Relaxed structures from a DFT study of interstitial H in a stack of amorphous HfO2 between TiN(001) electrodes with 5.2 more O per nm²

They can include metastable forms and reference structures, such as a clean host or a free molecule. Learned potentials proposed many of the starting structures, and made any amorphous part.

A periodic cell (HHf53N65O118Ti65), relaxed in r2SCAN:
302
Lattice="10.79 0 0 0 10.79 0 0.7237 -0.3621 28.615" pbc="T T T"
Ti 10.087 3.13 0.037
N 2.092 10.215 0.02
Ti 4.329 10.67 0.022
N 3.884 1.911 0.123
N 9.673 5.215 0.083
N 2.997 6.074 0.105
N 7.197 6.88 0.125
Ti 2.487 8.164 0.057
N 8.849 9.374 0.11
N 6.335 0.256 0.197
N 10.461 1.096 0.226
N 7.977 2.726 0.216
N 1.351 3.544 0.192
N 5.539 4.408 0.179
N 0.51 7.718 0.155
N 4.751 8.574 0.164
Ti 6.372 0.261 2.228
N 8.411 0.653 2.209
Ti 10.449 1.032 2.237
N 1.769 1.489 2.183
Ti 3.882 1.915 2.22
N 5.923 2.314 2.208
Ti 7.962 2.711 2.214
N 10.064 3.156 2.205
N 3.443 3.983 2.169
Ti 5.521 4.38 2.222
N 7.599 4.81 2.205
Ti 9.66 5.256 2.226
N 0.946 5.647 2.183
Ti 3.019 6.056 2.218
N 5.106 6.48 2.186
Ti 7.204 6.897 2.233
N 9.243 7.309 2.181
Ti 0.485 7.758 2.214
N 2.595 8.149 2.16
Ti 4.708 8.557 2.203
N 6.773 8.965 2.186
Ti 8.856 9.386 2.211
N 0.103 9.802 2.239
Ti 2.125 10.226 2.206
N 4.254 10.626 2.169
Ti 1.377 3.547 2.251
N 6.332 0.245 4.348
Ti 1.78 1.49 4.316
N 3.848 1.903 4.335
Ti 5.915 2.304 4.35
N 7.94 2.648 4.277
Ti 10.05 3.16 4.335
N 1.35 3.566 4.347
Ti 3.436 3.976 4.304
N 5.521 4.392 4.331
N 9.719 5.315 4.253
Ti 0.956 5.652 4.314
N 3.021 6.06 4.314
Ti 5.089 6.47 4.337
N 7.175 6.882 4.317
N 0.531 7.731 4.328
Ti 2.608 8.149 4.312
N 4.681 8.554 4.316
Ti 6.751 8.98 4.335
N 8.826 9.385 4.338
N 2.182 10.215 4.317
Ti 4.257 10.626 4.292
Ti 8.404 0.651 4.364
N 10.483 1.085 4.354
Ti 7.617 4.783 4.361
Ti 9.252 7.331 4.351
Ti 10.892 9.802 4.379
H 8.825 3.98 5.375
Ti 1.369 3.549 6.45
Ti 5.51 4.352 6.442
Ti 9.659 5.189 6.431
Ti 3.007 6.02 6.411
N 5.088 6.471 6.448
Ti 7.179 6.903 6.419
Ti 0.523 7.735 6.438
Ti 4.678 8.588 6.418
Ti 2.22 10.245 6.444
N 4.262 10.631 6.443
Ti 6.307 0.248 6.476
N 8.411 0.672 6.499
Ti 10.504 1.106 6.471
N 1.78 1.497 6.487
Ti 3.837 1.905 6.469
N 5.924 2.313 6.489
Ti 8.018 2.73 6.46
N 3.438 3.972 6.465
N 0.939 5.639 6.462
N 9.244 7.312 6.489
N 2.602 8.138 6.464
N 6.737 8.973 6.495
Ti 8.79 9.41 6.457
N 10.907 9.806 6.504
N 10.144 3.112 6.553
N 7.514 4.856 6.55
N 10.528 1.09 8.539
N 3.827 1.914 8.509
N 7.983 2.736 8.51
N 5.536 4.356 8.525
N 9.643 5.246 8.473
N 3 6.024 8.451
Ti 5.099 6.432 8.533
N 7.171 6.9 8.468
N 0.542 7.754 8.544
N 4.647 8.548 8.519
N 2.212 10.231 8.502
N 6.319 0.242 8.581
N 1.389 3.571 8.565
Ti 2.646 8.136 8.623
N 8.791 9.388 8.555
Ti 7.624 4.83 8.682
Ti 0.953 5.629 8.727
Ti 9.2 7.354 8.656
Ti 10.936 9.84 8.667
Ti 8.414 0.66 8.834
Ti 5.939 2.31 8.823
Ti 6.665 8.926 8.798
Ti 1.769 1.522 8.852
Ti 10.074 3.148 8.881
Ti 3.42 3.975 8.874
Ti 4.233 -0.091 9.022
O 5.056 6.148 10.363
O 0.677 5.795 10.496
O 2.658 7.975 10.499
O 0.274 9.8 10.531
O 8.621 0.832 10.564
O 5.705 2.429 10.61
O 9.963 3.42 10.589
O 7.637 4.916 10.587
O 9.33 7.371 10.567
O 6.394 8.546 10.607
O 4.152 0.218 10.721
O 1.853 1.482 10.722
O 3.689 3.847 10.655
Hf 5.78 4.419 11.326
Hf 0.652 7.846 11.291
Hf 9.626 5.237 11.597
Hf 4.379 7.599 11.61
Hf 7.949 8.434 11.938
Hf 3.746 2.022 11.962
Hf 0.985 0.2 12.096
O 7.368 10.389 12.408
Hf 8.432 1.347 12.491
O 7.286 2.927 12.566
O 5.484 6.098 12.736
O 10.901 6.559 12.712
O 9.748 8.914 12.692
O 1.606 9.123 12.654
O 8.305 6.488 12.827
O 2.983 6.808 12.861
O 10.435 1.378 12.986
O 2.394 3.454 13.035
O 4.843 3.643 13.027
O 4.534 9.012 12.984
O 2.546 0.845 13.174
O 9.995 4.161 13.179
O 4.975 1.149 13.582
O 6.991 8.292 13.748
Hf 3.378 5.14 13.914
Hf 6.101 10.131 14.029
Hf 0.68 3.293 14.126
Hf 9.758 7.458 14.147
Hf 2.827 8.616 14.257
Hf 6.281 2.792 14.42
Hf 6.645 6.314 14.432
O 7.517 1.087 14.469
O 7.39 4.475 14.716
O 1.613 4.946 14.976
O 0.809 7.81 14.974
Hf 3.324 0.946 15.199
O 4.911 5.229 15.243
O 4.387 9.859 15.257
O 1.882 10.124 15.265
O 3.21 7.025 15.5
O 9.259 8.894 15.511
O 1.713 2.111 15.585
O 8.557 6.477 15.558
O 10.165 3.317 15.818
O 10.1 0.664 15.864
O 4.769 2.396 15.872
O 6.839 9.94 16.01
O 6.191 7.327 16.197
Hf 11.004 9.567 16.296
O 7.384 2.713 16.441
Hf 8.709 4.522 16.368
Hf 8.206 0.728 16.532
Hf 1.377 6.483 16.537
Hf 11.161 2.007 17.146
Hf 4.569 6.393 17.086
Hf 7.898 8.219 17.055
O 3.549 0.435 17.207
O 10.494 5.517 17.172
Hf 5.087 9.823 17.309
O 0.627 8.037 17.537
Hf 5.679 2.75 17.688
O 4.028 8.244 17.719
O 8.993 9.897 17.758
O 0.788 0.073 17.853
O 6.457 0.787 17.91
O 5.777 4.757 17.852
O 2.736 5.804 17.882
O 9.358 1.68 18.138
O 8.421 4.322 18.339
O 8.192 6.691 18.306
O 6.515 8.866 18.499
O 1.744 2.235 18.621
Hf 2.645 0.422 19.041
Hf 9.967 5.897 19.094
O 4.526 2.044 19.229
O 10.69 3.94 19.433
O 4.93 6.47 19.379
O 4.556 10.245 19.447
Hf 10.085 10.495 19.421
O 6.82 2.843 19.643
Hf 6.879 5.479 19.593
Hf 8.889 2.858 19.856
O 9.682 8.384 19.874
Hf 6.288 0.665 19.985
Hf 2.924 6.111 20.007
O 0.926 6.544 20.001
O 1.317 9.906 19.981
O 2.954 4.112 20.144
Hf 5.256 8.36 20.246
O 8.319 0.666 20.336
O 10.595 1.517 20.482
Hf 1.281 2.968 20.608
O 8.682 5.073 20.627
O 7.145 7.291 20.593
O 3.066 8.019 20.782
O 2.664 1.347 20.862
Hf 4.468 3.04 21.017
Hf 0.782 8.322 21.078
O 5.67 4.654 21.328
O 6.431 9.759 21.265
Hf 8.492 8.476 21.607
O 10.162 9.906 21.579
O 5.531 1.439 21.747
O 8.911 2.887 21.967
O 0.594 4.31 22.036
O 2.993 5.911 22.138
O 9.88 7.144 22.133
O 5.225 7.42 22.155
Hf 9.58 0.969 22.358
O 3.88 9.995 22.412
O 3.04 2.997 22.56
Hf 9.441 4.994 22.652
Hf 2.73 0.819 22.866
O 0.706 1.407 22.999
O 1.407 8.368 23.021
O 8.147 10.313 22.958
Hf 5.812 -0.157 23.15
Hf 3.478 7.859 23.064
Hf 5.872 5.616 23.157
O 7.735 5.984 23.194
Hf 2.016 4.732 23.46
O 4.237 1.154 24.213
O 6.418 3.772 24.248
O 10.895 5.741 24.183
O 6.83 1.127 24.401
O 9.298 3.886 24.411
O 3.944 4.515 24.403
O 6.568 9.201 24.446
O 9.445 1.184 24.528
O 1.865 -0.041 24.567
O 2.415 6.614 24.611
O 4.966 6.803 24.57
O 9.652 8.835 24.603
O 4.022 9.08 24.683
O 1.221 3.354 24.847
Hf 11.222 7.718 24.751
Hf 4.873 2.83 25.104
Hf 8.301 10.172 25.114
Hf 11.403 1.458 25.21
Hf 7.924 2.626 25.236
Hf 10.501 4.615 25.944
Hf 5.581 8.272 25.945
Hf 3.674 5.781 26.065
Hf 2.952 9.933 26.102
O 1.225 8.834 26.358
O 6.238 2.528 26.565
O 10.172 6.668 26.561
O 10.245 -0.192 26.735
O 8.079 0.983 26.737
O 2.264 1.053 26.741
O 8.486 4.215 26.728
O 7.504 8.81 26.721
O 10.637 2.675 26.799
O 4.032 3.782 26.761
O 1.692 5.249 26.751
O 5.688 6.252 26.793
O 3.589 7.804 26.813
O 4.943 10.148 26.786
Ti 11.355 9.556 28.041
Ti 9.13 0.39 28.216
Ti 6.723 1.901 28.233
Ti 10.006 6.887 28.362
Ti 8.279 4.437 28.508
Ti 7.528 8.619 28.546
Ti 2.453 1.153 28.578
Ti 4.177 3.58 28.604
Ti 1.68 5.248 28.586
Ti 5.877 6.121 28.588

A periodic cell (HHf53N65O118Ti65), relaxed in r2SCAN:
302
Lattice="10.79 0 0 0 10.79 0 0.7237 -0.3621 28.615" pbc="T T T"
Ti 10.079 3.124 0.04
N 2.091 10.211 0.019
Ti 4.325 10.668 0.02
N 3.882 1.91 0.123
N 9.67 5.209 0.079
N 2.994 6.07 0.103
N 7.193 6.881 0.121
Ti 2.49 8.162 0.054
N 8.847 9.367 0.115
N 6.334 0.257 0.199
N 10.456 1.087 0.221
N 7.974 2.728 0.223
N 1.352 3.54 0.187
N 5.536 4.402 0.178
N 0.502 7.709 0.164
N 4.743 8.573 0.158
Ti 6.374 0.279 2.229
N 8.41 0.654 2.212
Ti 10.446 1.028 2.235
N 1.769 1.483 2.18
Ti 3.893 1.909 2.223
N 5.928 2.318 2.215
Ti 7.967 2.712 2.231
N 10.07 3.143 2.191
Ti 1.377 3.538 2.245
N 3.442 3.978 2.17
Ti 5.521 4.376 2.224
N 7.597 4.813 2.202
Ti 9.66 5.237 2.227
N 0.941 5.637 2.183
Ti 3.007 6.055 2.217
N 5.096 6.48 2.178
Ti 7.196 6.892 2.214
N 9.236 7.297 2.204
Ti 0.482 7.746 2.213
N 2.587 8.147 2.161
Ti 4.695 8.566 2.201
N 6.767 8.973 2.183
Ti 8.854 9.389 2.216
N 0.098 9.792 2.243
Ti 2.115 10.217 2.208
N 4.252 10.626 2.168
N 7.088 6.945 4.241
Ti 1.774 1.485 4.314
N 3.849 1.907 4.334
Ti 10.074 3.124 4.315
N 1.363 3.559 4.341
Ti 3.435 3.974 4.305
N 5.517 4.389 4.333
N 9.736 5.17 4.252
Ti 0.954 5.636 4.314
N 3.016 6.054 4.313
Ti 5.075 6.476 4.329
N 0.514 7.72 4.339
Ti 2.607 8.141 4.313
N 4.671 8.558 4.311
Ti 6.743 8.986 4.329
N 8.826 9.373 4.341
N 2.182 10.209 4.318
Ti 4.254 10.629 4.293
N 6.334 0.25 4.354
Ti 8.408 0.664 4.369
N 10.485 1.073 4.353
Ti 5.93 2.304 4.358
N 7.993 2.74 4.351
Ti 7.6 4.819 4.355
Ti 9.227 7.292 4.377
Ti 10.885 9.809 4.381
H 8.425 6.064 5.384
Ti 1.37 3.554 6.436
Ti 5.508 4.333 6.44
Ti 9.657 5.213 6.436
Ti 2.995 6.023 6.408
N 5.099 6.462 6.44
Ti 7.209 6.877 6.403
Ti 4.675 8.587 6.413
Ti 2.216 10.245 6.444
N 4.263 10.627 6.443
Ti 6.307 0.258 6.48
N 8.408 0.664 6.507
Ti 10.494 1.098 6.463
N 1.772 1.501 6.483
Ti 3.838 1.896 6.469
N 5.915 2.302 6.502
Ti 8.003 2.711 6.475
N 10.073 3.154 6.46
N 3.433 3.967 6.463
N 7.541 4.734 6.549
N 0.934 5.643 6.467
Ti 0.53 7.736 6.457
N 2.604 8.14 6.465
N 6.741 8.964 6.486
Ti 8.792 9.413 6.47
N 10.91 9.812 6.511
N 9.292 7.391 6.571
N 3.001 6.023 8.449
N 10.525 1.101 8.531
N 3.823 1.912 8.51
N 7.986 2.731 8.528
N 5.534 4.348 8.527
N 9.643 5.232 8.477
Ti 5.109 6.427 8.525
N 7.17 6.889 8.453
N 4.65 8.544 8.516
N 2.211 10.234 8.502
N 6.316 0.236 8.586
N 1.377 3.571 8.554
N 0.554 7.76 8.559
Ti 2.652 8.128 8.626
N 8.787 9.395 8.568
Ti 7.624 4.809 8.682
Ti 0.954 5.622 8.729
Ti 9.194 7.362 8.658
Ti 10.944 9.848 8.671
Ti 8.414 0.659 8.845
Ti 1.764 1.528 8.85
Ti 5.93 2.303 8.829
Ti 6.661 8.925 8.797
Ti 10.067 3.155 8.893
Ti 3.42 3.976 8.871
Ti 4.227 -0.095 9.023
O 5.054 6.146 10.356
O 0.68 5.791 10.498
O 2.666 7.974 10.502
O 0.275 9.805 10.534
O 8.633 0.83 10.572
O 5.696 2.426 10.617
O 9.971 3.416 10.597
O 7.638 4.911 10.588
O 9.335 7.372 10.577
O 6.396 8.539 10.606
O 4.147 0.215 10.722
O 1.85 1.484 10.72
O 3.683 3.849 10.652
Hf 5.779 4.423 11.324
Hf 0.656 7.847 11.286
Hf 9.628 5.242 11.599
Hf 4.388 7.598 11.609
Hf 7.953 8.437 11.938
Hf 3.746 2.025 11.961
Hf 0.986 0.201 12.099
O 7.364 10.39 12.405
Hf 8.434 1.343 12.498
O 7.288 2.922 12.569
O 5.499 6.099 12.727
O 10.905 6.565 12.711
O 9.747 8.921 12.698
O 1.608 9.123 12.653
O 8.31 6.49 12.83
O 2.993 6.806 12.864
O 10.44 1.383 12.993
O 2.393 3.452 13.034
O 4.843 3.646 13.025
O 4.537 9.013 12.984
O 2.548 0.844 13.173
O 9.997 4.168 13.181
O 4.976 1.151 13.584
O 6.994 8.292 13.748
Hf 3.375 5.137 13.917
Hf 6.101 10.13 14.029
Hf 0.677 3.289 14.124
Hf 9.761 7.46 14.148
Hf 2.829 8.615 14.256
Hf 6.281 2.792 14.419
Hf 6.648 6.314 14.432
O 7.517 1.084 14.472
O 7.392 4.474 14.715
O 1.613 4.944 14.977
O 0.812 7.81 14.975
Hf 3.325 0.946 15.198
O 4.913 5.232 15.239
O 4.388 9.858 15.257
O 1.883 10.124 15.263
O 3.209 7.025 15.502
O 9.261 8.892 15.514
O 1.714 2.11 15.585
O 8.558 6.477 15.558
O 10.165 3.315 15.817
O 10.1 0.662 15.865
O 4.769 2.398 15.872
O 6.84 9.938 16.011
O 6.192 7.327 16.197
Hf 11.007 9.566 16.296
O 7.385 2.712 16.44
Hf 8.71 4.521 16.367
Hf 8.207 0.727 16.534
Hf 1.378 6.482 16.537
Hf 11.162 2.007 17.146
Hf 4.57 6.394 17.084
Hf 7.899 8.219 17.055
O 3.55 0.434 17.207
O 10.495 5.515 17.171
Hf 5.088 9.822 17.309
O 0.628 8.035 17.538
Hf 5.679 2.75 17.687
O 4.03 8.243 17.721
O 8.993 9.897 17.76
O 0.789 0.072 17.854
O 6.457 0.787 17.911
O 5.777 4.756 17.851
O 2.737 5.803 17.881
O 9.359 1.679 18.138
O 8.421 4.321 18.338
O 8.192 6.69 18.307
O 6.516 8.866 18.5
O 1.744 2.234 18.621
Hf 2.646 0.421 19.04
Hf 9.968 5.896 19.093
O 4.526 2.043 19.229
O 10.69 3.939 19.433
O 4.932 6.469 19.378
O 4.557 10.245 19.447
Hf 10.085 10.495 19.421
O 6.82 2.844 19.643
Hf 6.88 5.479 19.591
Hf 8.889 2.858 19.856
O 9.683 8.383 19.875
Hf 6.288 0.664 19.985
Hf 2.925 6.111 20.005
O 0.927 6.543 20
O 1.317 9.906 19.981
O 2.955 4.112 20.144
Hf 5.256 8.359 20.244
O 8.319 0.667 20.337
O 10.595 1.517 20.482
Hf 1.281 2.967 20.608
O 8.682 5.073 20.627
O 7.146 7.29 20.593
O 3.067 8.018 20.781
O 2.665 1.345 20.862
Hf 4.469 3.04 21.016
Hf 0.782 8.321 21.075
O 5.67 4.653 21.328
O 6.431 9.758 21.265
Hf 8.492 8.475 21.608
O 10.162 9.905 21.579
O 5.531 1.438 21.747
O 8.91 2.886 21.966
O 0.593 4.31 22.035
O 2.993 5.911 22.136
O 9.883 7.144 22.134
O 5.225 7.419 22.154
Hf 9.579 0.968 22.357
O 3.881 9.993 22.411
O 3.038 2.996 22.559
Hf 9.44 4.993 22.651
Hf 2.729 0.817 22.864
O 0.706 1.41 22.997
O 1.408 8.369 23.019
O 8.145 10.314 22.958
Hf 5.813 -0.159 23.149
Hf 3.478 7.859 23.061
Hf 5.872 5.616 23.154
O 7.735 5.985 23.193
Hf 2.015 4.732 23.457
O 4.235 1.152 24.213
O 6.417 3.77 24.244
O 10.894 5.74 24.183
O 6.829 1.125 24.403
O 9.298 3.884 24.41
O 3.943 4.515 24.401
O 6.569 9.198 24.445
O 9.445 1.182 24.528
O 1.862 -0.042 24.564
O 2.413 6.612 24.608
O 4.964 6.803 24.568
O 9.649 8.833 24.6
Hf 11.221 7.718 24.743
O 4.021 9.08 24.682
O 1.222 3.355 24.847
Hf 4.871 2.83 25.1
Hf 8.301 10.172 25.115
Hf 11.402 1.462 25.206
Hf 7.922 2.626 25.235
Hf 10.5 4.611 25.944
Hf 5.578 8.272 25.943
Hf 3.67 5.78 26.061
Hf 2.947 9.93 26.099
O 1.221 8.831 26.354
O 6.234 2.529 26.563
O 10.166 6.665 26.561
O 10.228 -0.203 26.735
O 2.258 1.049 26.74
O 8.076 0.988 26.74
O 8.482 4.215 26.725
O 7.501 8.813 26.722
O 10.632 2.67 26.794
O 4.029 3.781 26.758
O 1.689 5.248 26.75
O 5.685 6.251 26.79
O 3.584 7.802 26.811
O 4.94 10.148 26.784
Ti 11.344 9.557 28.035
Ti 9.123 0.39 28.218
Ti 6.72 1.902 28.229
Ti 10.003 6.881 28.357
Ti 8.277 4.426 28.507
Ti 7.523 8.62 28.546
Ti 2.45 1.148 28.578
Ti 4.175 3.575 28.6
Ti 1.677 5.24 28.585
Ti 5.869 6.119 28.584

A periodic cell (HHf53N65O118Ti65), relaxed in r2SCAN:
302
Lattice="10.79 0 0 0 10.79 0 0.7237 -0.3621 28.615" pbc="T T T"
Ti 10.073 3.136 0.042
N 2.097 10.214 0.023
Ti 4.34 10.667 0.018
N 3.881 1.914 0.126
N 9.669 5.213 0.08
N 2.996 6.072 0.104
N 7.199 6.883 0.121
Ti 2.484 8.147 0.053
N 8.852 9.374 0.116
N 6.338 0.26 0.196
N 10.459 1.097 0.217
N 7.975 2.73 0.218
N 1.353 3.542 0.195
N 5.533 4.405 0.177
N 0.51 7.709 0.162
N 4.758 8.574 0.157
Ti 6.379 0.275 2.229
N 8.408 0.658 2.208
Ti 10.434 1.034 2.222
N 1.768 1.484 2.194
Ti 3.9 1.915 2.222
N 5.926 2.322 2.209
Ti 7.958 2.728 2.229
N 10.063 3.156 2.193
N 3.44 3.981 2.175
Ti 5.523 4.383 2.224
N 7.595 4.815 2.192
Ti 9.658 5.252 2.244
N 0.939 5.641 2.188
Ti 3.005 6.049 2.22
N 5.104 6.48 2.183
Ti 7.209 6.887 2.232
N 9.242 7.305 2.19
Ti 0.48 7.742 2.217
N 2.597 8.142 2.154
Ti 4.72 8.56 2.2
N 6.779 8.968 2.187
Ti 8.853 9.382 2.214
Ti 2.126 10.215 2.181
N 4.26 10.626 2.162
Ti 1.369 3.551 2.252
N 0.102 9.798 2.26
N 2.267 10.163 4.231
N 10.401 1.133 4.279
Ti 1.76 1.47 4.335
N 3.842 1.905 4.335
N 7.991 2.739 4.346
Ti 10.06 3.159 4.315
N 1.361 3.558 4.349
Ti 3.437 3.981 4.308
N 5.51 4.389 4.33
Ti 7.585 4.808 4.336
N 9.656 5.232 4.332
Ti 0.939 5.64 4.319
N 3.022 6.054 4.314
Ti 5.097 6.473 4.335
N 7.173 6.894 4.315
N 0.523 7.732 4.337
Ti 2.615 8.132 4.307
N 4.681 8.548 4.311
Ti 6.742 8.974 4.333
N 8.833 9.386 4.343
Ti 4.274 10.625 4.288
N 6.339 0.25 4.353
Ti 8.395 0.669 4.363
Ti 5.931 2.312 4.356
Ti 9.248 7.307 4.359
Ti 0.123 9.834 4.401
H 0.949 0.251 5.402
Ti 5.514 4.346 6.43
Ti 9.676 5.211 6.438
Ti 2.994 6.02 6.41
N 5.092 6.464 6.443
Ti 7.185 6.893 6.41
Ti 4.681 8.593 6.413
Ti 2.202 10.256 6.442
N 4.256 10.633 6.437
Ti 6.308 0.256 6.476
N 8.412 0.664 6.501
Ti 10.509 1.09 6.459
Ti 3.846 1.906 6.482
N 5.924 2.312 6.497
Ti 8.004 2.717 6.461
N 10.082 3.151 6.462
Ti 1.371 3.558 6.453
N 3.442 3.977 6.468
N 7.589 4.807 6.475
N 0.94 5.643 6.473
N 9.239 7.312 6.498
Ti 0.517 7.731 6.457
N 2.598 8.144 6.46
N 6.736 8.968 6.494
Ti 8.784 9.406 6.472
N 1.818 1.566 6.581
N 10.846 9.736 6.58
N 10.514 1.104 8.527
N 3.842 1.919 8.52
N 7.989 2.744 8.514
N 5.55 4.358 8.515
N 9.638 5.239 8.482
N 3.003 6.025 8.451
Ti 5.108 6.428 8.526
N 7.171 6.884 8.459
N 4.647 8.545 8.516
N 2.213 10.228 8.5
N 6.318 0.24 8.584
N 1.38 3.584 8.568
N 0.542 7.747 8.558
Ti 2.65 8.14 8.624
N 8.774 9.383 8.568
Ti 7.628 4.817 8.69
Ti 0.958 5.629 8.737
Ti 9.19 7.345 8.664
Ti 10.931 9.837 8.67
Ti 8.416 0.663 8.837
Ti 1.77 1.534 8.828
Ti 5.935 2.307 8.826
Ti 6.663 8.93 8.798
Ti 10.067 3.155 8.891
Ti 3.423 3.98 8.872
Ti 4.23 -0.093 9.026
O 5.057 6.146 10.357
O 0.679 5.79 10.505
O 2.661 7.976 10.499
O 0.268 9.801 10.539
O 8.621 0.837 10.565
O 5.705 2.43 10.613
O 9.965 3.414 10.597
O 7.638 4.91 10.58
O 9.328 7.366 10.571
O 6.393 8.54 10.605
O 4.154 0.211 10.724
O 1.861 1.485 10.718
O 3.694 3.854 10.653
Hf 5.777 4.421 11.329
Hf 0.654 7.849 11.293
Hf 9.63 5.239 11.603
Hf 4.383 7.599 11.607
Hf 7.949 8.434 11.938
Hf 3.743 2.021 11.957
Hf 0.991 0.208 12.087
O 7.369 10.389 12.406
Hf 8.434 1.347 12.494
O 7.288 2.927 12.567
O 5.49 6.099 12.731
O 10.902 6.561 12.715
O 9.745 8.911 12.694
O 1.607 9.127 12.652
O 8.305 6.485 12.828
O 2.986 6.807 12.86
O 10.439 1.381 12.984
O 2.392 3.455 13.031
O 4.842 3.644 13.027
O 4.536 9.01 12.983
O 2.549 0.846 13.175
O 9.996 4.163 13.184
O 4.977 1.149 13.581
O 6.993 8.291 13.748
Hf 3.375 5.14 13.914
Hf 6.101 10.131 14.028
Hf 0.681 3.289 14.125
Hf 9.757 7.458 14.149
Hf 2.827 8.617 14.255
Hf 6.281 2.791 14.419
Hf 6.644 6.313 14.433
O 7.518 1.086 14.469
O 7.389 4.474 14.716
O 1.613 4.944 14.977
O 0.809 7.811 14.974
Hf 3.325 0.946 15.198
O 4.91 5.232 15.241
O 4.388 9.859 15.255
O 1.884 10.124 15.265
O 3.208 7.025 15.499
O 9.259 8.893 15.513
O 1.715 2.111 15.585
O 8.555 6.477 15.559
O 10.165 3.316 15.818
O 10.1 0.664 15.863
O 4.769 2.398 15.871
O 6.839 9.94 16.01
O 6.19 7.328 16.197
Hf 11.005 9.567 16.296
O 7.384 2.712 16.44
Hf 8.709 4.521 16.367
Hf 8.207 0.728 16.533
Hf 1.377 6.484 16.537
Hf 11.162 2.007 17.147
Hf 4.569 6.394 17.085
Hf 7.897 8.219 17.055
O 3.55 0.435 17.207
O 10.494 5.517 17.17
Hf 5.087 9.822 17.309
O 0.626 8.037 17.538
Hf 5.679 2.75 17.687
O 4.027 8.244 17.719
O 8.992 9.897 17.759
O 0.788 0.072 17.854
O 6.457 0.787 17.91
O 5.777 4.757 17.851
O 2.735 5.804 17.881
O 9.358 1.68 18.137
O 8.421 4.322 18.338
O 8.192 6.691 18.307
O 6.515 8.866 18.5
O 1.745 2.234 18.621
Hf 2.645 0.421 19.041
Hf 9.968 5.897 19.093
O 4.526 2.044 19.229
O 10.69 3.94 19.432
O 4.931 6.47 19.379
O 4.556 10.245 19.447
Hf 10.085 10.494 19.422
O 6.82 2.845 19.642
Hf 6.88 5.479 19.592
Hf 8.889 2.859 19.856
O 9.682 8.383 19.875
Hf 6.287 0.665 19.985
Hf 2.925 6.112 20.006
O 0.926 6.544 20
O 1.316 9.906 19.982
O 2.954 4.112 20.143
Hf 5.256 8.36 20.247
O 8.318 0.668 20.337
O 10.595 1.517 20.482
Hf 1.282 2.967 20.608
O 8.683 5.074 20.626
O 7.146 7.29 20.594
O 3.067 8.019 20.782
O 2.664 1.345 20.863
Hf 4.469 3.041 21.016
Hf 0.782 8.322 21.078
O 5.671 4.654 21.328
O 6.432 9.76 21.265
Hf 8.492 8.474 21.609
O 10.161 9.905 21.58
O 5.532 1.44 21.747
O 8.911 2.888 21.966
O 0.594 4.31 22.035
O 2.993 5.911 22.137
O 9.884 7.145 22.134
O 5.226 7.421 22.156
Hf 9.579 0.97 22.357
O 3.882 9.994 22.414
O 3.039 2.997 22.558
Hf 9.442 4.993 22.651
Hf 2.73 0.818 22.866
O 0.706 1.408 22.998
O 1.409 8.369 23.022
O 8.145 10.315 22.959
Hf 5.814 -0.155 23.15
Hf 3.478 7.859 23.063
Hf 5.875 5.617 23.156
O 7.737 5.988 23.192
Hf 2.016 4.731 23.459
O 4.236 1.155 24.213
O 6.419 3.776 24.248
O 10.895 5.74 24.183
O 6.828 1.132 24.401
O 9.3 3.886 24.41
O 3.943 4.513 24.403
O 6.567 9.203 24.448
O 9.445 1.184 24.527
O 1.865 -0.039 24.569
O 2.414 6.612 24.612
O 4.967 6.802 24.571
O 9.65 8.835 24.6
Hf 11.221 7.716 24.748
O 4.021 9.077 24.685
O 1.223 3.355 24.846
Hf 4.875 2.829 25.101
Hf 8.302 10.172 25.115
Hf 11.401 1.462 25.206
Hf 7.925 2.629 25.238
Hf 10.501 4.614 25.946
Hf 5.582 8.27 25.946
Hf 3.672 5.777 26.064
Hf 2.952 9.929 26.101
O 1.225 8.832 26.356
O 6.237 2.53 26.566
O 10.173 6.668 26.562
O 10.236 -0.198 26.733
O 8.08 0.987 26.734
O 2.263 1.051 26.742
O 8.485 4.216 26.727
O 7.507 8.81 26.721
O 10.637 2.674 26.796
O 4.03 3.779 26.76
O 1.692 5.245 26.754
O 5.686 6.249 26.793
O 3.588 7.801 26.813
O 4.943 10.148 26.784
Ti 11.341 9.568 28.028
Ti 9.116 0.402 28.217
Ti 6.716 1.916 28.237
Ti 10.005 6.879 28.364
Ti 8.286 4.434 28.513
Ti 7.531 8.614 28.545
Ti 2.456 1.164 28.571
Ti 4.178 3.588 28.603
Ti 1.671 5.241 28.591
Ti 5.882 6.122 28.587
